Relaxed point defects in AgCdInS3 (Cm)

Each is one defect in a periodic cell, named by the atoms that it adds and removes. Nearby atoms may have rearranged, and its site needn't be the most stable one. Unless it was free, the lattice is the bulk crystal's, which may come from another functional.

Ag in place of one S atom (Ag9Cd8In8S23, charge -2, atomic moments summing to 0.7 μB), loosely relaxed in r2SCAN+rVV10:
48
Lattice="-2.5376 -8.1517 5.2923 -2.5376 8.1517 5.2923 -11.1104 0 -5.3003" pbc="T T T"
Cd -7.433 0.007 -3.516
S -8.368 -2.018 -2.266
S -8.296 2.054 -2.25
In -11.054 -1.938 -1.82
In -10.903 1.954 -1.738
Ag -9.371 -0.067 -0.659
S -11.221 -4.149 -0.506
S -4.42 -2 -0.501
S -4.39 2.005 -0.487
S -11.207 4.164 -0.486
Ag -12.35 0.001 -0.283
Ag -7.002 -2.015 -0.051
Ag -6.965 2.024 -0.025
Ag -0.111 -0.007 0.082
S -14.121 -1.784 1.243
S -14.116 1.75 1.244
S -7.482 -4.1 1.357
S -7.726 0.014 1.357
S -7.489 4.123 1.352
Cd -9.968 -4.069 1.743
Cd -3.132 -1.961 1.757
Cd -3.111 1.927 1.782
Cd -9.966 4.107 1.77
Cd -10.248 0.049 1.866
S -3.803 -4.109 3.018
S -3.812 4.097 2.985
In -5.877 0.012 3.125
S -10.661 -2.078 3.182
S -10.662 2.134 3.221
In -13.118 -2.025 3.439
S -3.257 -0.027 3.393
In -13.122 2.038 3.441
In -6.246 -4.085 3.465
In -6.25 4.094 3.457
S -6.748 -2.01 4.742
S -6.752 2.027 4.748
S -13.737 0.005 4.799
Ag -2.622 3.833 5.219
Ag -2.63 -3.909 5.28
Ag -9.208 -2.02 5.279
Ag -9.2 2.024 5.317
S -3.24 5.944 6.437
S -3.196 -6.002 6.545
S -10.032 -0.003 6.623
Cd -5.504 -2.007 6.964
Cd -5.502 2.013 6.966
S -6.341 0.003 8.349
In -8.787 0.003 8.711
